Relaxed structures: TiNi6As

In TiNi6As, every Ti atom was replaced by Hf or Ta. Each began in the structure of TiNi6As, and the atoms and the lattice relaxed within its symmetry.

HfNi6As (P4/mmm), relaxed in PBEsol (VASP):
{"group": "P4/mmm", "cell": {"a": 3.62, "c": 7.162}, "sites": [["As", "1b", 0, 0, 0.5], ["Hf", "1a", 0, 0, 0], ["Ni", "1c", 0.5, 0.5, 0], ["Ni", "1d", 0.5, 0.5, 0.5], ["Ni", "4i", 0, 0.5, 0.261]]}

TaNi6As (P4/mmm), relaxed in PBEsol (VASP):
{"group": "P4/mmm", "cell": {"a": 3.588, "c": 7.168}, "sites": [["As", "1b", 0, 0, 0.5], ["Ni", "1c", 0.5, 0.5, 0], ["Ni", "1d", 0.5, 0.5, 0.5], ["Ni", "4i", 0, 0.5, 0.2513], ["Ta", "1a", 0, 0, 0]]}
